Relaxed structures: RbScCr2O8

In RbScCr2O8, one O atom in 24 (site 1 of 3) was replaced by F or S. All runs used one cell of 36 atoms, in which the atoms and the lattice relaxed.

RbScCr2O8 (C2/m), relaxed in PBE0:
{"group": "C2/m", "cell": {"a": 9.301, "b": 5.582, "c": 8.156, "beta": 92.8}, "sites": [["Cr", "4i", 0.1414, 0.5, 0.2891], ["O", "4i", 0.1803, 0.5, 0.1027], ["O", "4i", 0.2126, 0, 0.5931], ["O", "8j", 0.0463, 0.2587, 0.3246], ["Rb", "2a", 0, 0, 0], ["Sc", "2c", 0, 0, 0.5]]}

F substituting for O (site 1 of 3) in RbScCr2O8 (C2/m), 1 in 24, spin-polarized, relaxed in r2SCAN:
36
Lattice="-9.0423 0.0121 0.1304 3.9802 -2.8191 8.0252 4.5103 8.4182 -0.071" pbc="T T T"
Rb -4.584 2.836 0.069
Rb -4.497 8.361 0.071
O 1.529 2.806 0.822
O -2.986 -0.023 0.896
O -2.947 5.637 0.932
Cr 1 2.807 2.331
Cr -3.543 0 2.392
Cr -3.507 5.618 2.428
O 4.598 6.963 2.526
O -4.453 1.366 2.608
O 0.083 1.44 2.574
O 0.082 4.165 2.574
O -4.42 4.256 2.641
O 0.043 7.066 2.565
O 2.251 2.805 3.388
O -2.307 0.002 3.479
O -2.28 5.624 3.515
Sc -0.342 0 4.015
Sc -4.794 2.786 4.129
Sc -0.269 5.621 4.06
F 1.686 0.019 4.551
O -2.767 2.807 4.647
O 1.753 5.622 4.577
O 3.904 1.373 5.435
O 3.907 4.265 5.436
O -0.602 -1.434 5.51
O -0.618 1.431 5.505
O -0.603 4.147 5.51
O -5.128 -1.389 5.599
Cr -1.54 2.796 5.73
Cr 2.981 5.621 5.66
Cr 3.017 -0.022 5.796
O 2.345 0.022 7.236
O -2.097 2.798 7.227
O 2.421 5.618 7.157
Rb 3.974 2.824 8.016

F substituting for O (site 1 of 3) in RbScCr2O8 (C2/m), 1 in 24, spin-polarized, relaxed in PBEsol:
36
Lattice="-9.2549 0.0051 0.008 4.18 -2.7961 8.0093 4.6229 8.3829 -0.0026" pbc="T T T"
Rb -4.722 2.815 0.018
Rb -4.589 8.328 0.018
O -3.05 -0.021 0.743
O 1.613 2.785 0.759
O -2.982 5.627 0.791
Cr -3.512 0.001 2.274
Cr 1.154 2.797 2.295
Cr -3.464 5.595 2.318
O -4.409 1.368 2.544
O 0.249 1.431 2.589
O -4.374 4.231 2.565
O 0.243 4.156 2.569
O 4.868 6.947 2.598
O 0.201 7.031 2.566
O -2.197 0.004 3.271
O 2.467 2.804 3.283
O -2.169 5.588 3.33
Sc -0.304 0.002 3.975
Sc -4.843 2.79 4.021
Sc -0.216 5.589 4.022
F 1.675 0.002 4.682
O -2.878 2.793 4.695
O 1.748 5.595 4.69
O -0.675 -1.414 5.448
O -0.674 1.42 5.444
O 3.951 1.379 5.422
O -0.663 4.14 5.449
O 3.966 4.248 5.429
O -5.289 -1.38 5.455
Cr -1.588 2.786 5.709
Cr 3.041 5.598 5.702
Cr 3.088 -0.011 5.817
O -2.075 2.786 7.235
O 2.554 5.586 7.228
O 2.513 0.018 7.301
Rb 4.175 2.834 8.009

F substituting for O (site 1 of 3) in RbScCr2O8 (C2/m), 1 in 24, spin-polarized, relaxed in HSE06:
36
Lattice="-9.3236 -0.0015 -0.0069 4.2235 -2.793 8.1594 4.6633 8.3865 0.0049" pbc="T T T"
Rb -4.74 2.81 0.012
Rb 0.003 5.633 0.01
Rb -4.634 8.33 0.004
O -3.098 -0.016 0.808
O 1.615 2.802 0.844
O -3.028 5.605 0.852
Cr -3.51 0 2.332
Cr 1.191 2.801 2.368
Cr -3.464 5.588 2.371
O -4.393 1.351 2.627
O -4.36 4.241 2.648
O 0.263 7.044 2.648
O 0.298 1.445 2.663
O 0.296 4.143 2.664
O 4.956 6.938 2.674
O -2.177 0.001 3.275
O 2.51 2.8 3.317
O -2.155 5.587 3.333
Sc -0.289 0.001 4.04
Sc 4.447 2.784 4.102
Sc -0.217 5.608 4.111
F 1.676 -0.007 4.792
O -2.906 2.798 4.805
O 1.758 5.588 4.805
O -5.343 -1.38 5.521
O -0.718 -1.426 5.499
O -0.712 1.431 5.497
O 3.978 1.379 5.517
O -0.698 4.124 5.513
O 3.967 4.264 5.506
Cr -1.611 2.785 5.781
Cr 3.052 5.602 5.782
Cr 3.113 0.003 5.91
O -2.064 2.779 7.296
O 2.596 5.599 7.296
O 2.534 0.002 7.374

F substituting for O (site 1 of 3) in RbScCr2O8 (C2/m), 1 in 24, spin-polarized, relaxed in PBE0:
36
Lattice="-9.319 0.0046 -0.007 4.2235 -2.7968 8.1531 4.6553 8.3825 0.0036" pbc="T T T"
Rb -4.739 2.817 0.013
Rb -0.006 5.627 0.003
Rb -4.633 8.321 0.005
O -3.09 -0.014 0.807
O 1.613 2.798 0.838
O -3.027 5.606 0.855
Cr -3.508 0.002 2.329
Cr 1.187 2.798 2.361
Cr -3.467 5.589 2.373
O -4.393 1.353 2.621
O -4.362 4.243 2.647
O 0.255 7.042 2.642
O 0.294 1.443 2.656
O 0.29 4.141 2.655
O 4.947 6.933 2.673
O -2.179 0.003 3.278
O 2.505 2.799 3.312
O -2.16 5.589 3.339
Sc -0.289 0.001 4.038
Sc 4.44 2.774 4.103
Sc -0.217 5.601 4.1
F 1.676 0.006 4.785
O -2.904 2.801 4.797
O 1.756 5.589 4.796
O -5.338 -1.379 5.521
O -0.711 -1.426 5.499
O -0.714 1.431 5.495
O 3.976 1.374 5.51
O -0.694 4.124 5.507
O 3.962 4.261 5.502
Cr -1.611 2.786 5.776
Cr 3.048 5.599 5.777
Cr 3.111 -0.009 5.906
O -2.066 2.783 7.29
O 2.588 5.595 7.289
O 2.531 0.013 7.369

S substituting for O (site 1 of 3) in RbScCr2O8 (C2/m), 1 in 24, relaxed in r2SCAN:
36
Lattice="-9.3493 -0.0156 -0.1187 4.3269 -2.7776 8.0906 4.6884 8.398 0.0717" pbc="T T T"
Rb -0.086 5.637 0.076
Rb 4.609 8.304 0.157
O -3.293 0.019 0.599
O -3.057 5.566 0.751
O 1.792 2.843 0.908
Cr -3.614 0.025 2.163
Cr -3.478 5.547 2.295
Cr 1.24 2.824 2.402
O -4.494 1.371 2.522
O 0.318 1.453 2.622
O -4.396 4.198 2.569
O 0.306 4.174 2.648
O 0.206 7.071 2.608
O 4.964 6.92 2.729
O -2.211 0.035 3.035
O -2.146 5.546 3.259
O 2.49 2.809 3.473
Sc -0.416 0.016 3.953
Sc -0.188 5.619 4.072
Sc 4.472 2.8 4.154
S 2.13 -0.059 4.522
O -2.838 2.89 4.56
O 1.853 5.51 4.584
O -0.792 -1.392 5.43
O -0.724 1.459 5.41
O -0.673 4.187 5.487
O 4.039 4.275 5.544
O -4.843 -1.391 5.588
O 4.452 1.387 5.699
Cr -1.629 2.835 5.657
Cr 3.035 5.594 5.711
Cr 3.581 -0.014 5.956
O -2.195 2.815 7.147
O 2.43 5.572 7.184
O 2.978 -0.019 7.433
Rb -0.307 0.065 7.989

S substituting for O (site 1 of 3) in RbScCr2O8 (C2/m), 1 in 24, relaxed in PBEsol:
36
Lattice="-9.3824 -0.0139 -0.177 4.3933 -2.7715 8.0843 4.7036 8.3729 0.0997" pbc="T T T"
Rb -0.061 5.619 0.09
Rb 4.622 8.27 0.181
O -3.325 0.018 0.531
O -3.008 5.514 0.718
O 1.834 2.868 0.891
Cr -3.577 0.024 2.112
Cr -3.436 5.52 2.264
Cr 1.291 2.829 2.392
O -4.439 1.373 2.51
O 0.377 1.449 2.602
O -4.358 4.176 2.56
O 0.267 7.046 2.619
O 0.35 4.174 2.655
O 5.046 6.903 2.732
O -2.128 0.026 2.913
O -2.103 5.54 3.232
O 2.552 2.799 3.453
Sc -0.381 0.013 3.909
Sc -0.173 5.607 4.068
Sc 4.503 2.784 4.188
S 2.166 -0.042 4.433
O -2.863 2.878 4.591
O 1.85 5.508 4.619
O -0.759 -1.388 5.376
O -0.711 1.439 5.363
O -0.665 4.17 5.465
O -4.901 -1.397 5.551
Cr -1.614 2.813 5.646
O 4.036 4.249 5.564
O 4.442 1.384 5.726
Cr 3.058 5.59 5.721
Cr 3.55 -0.014 5.934
O -2.14 2.78 7.157
O 2.47 5.607 7.206
O 2.877 -0.025 7.385
Rb -0.251 0.057 7.954
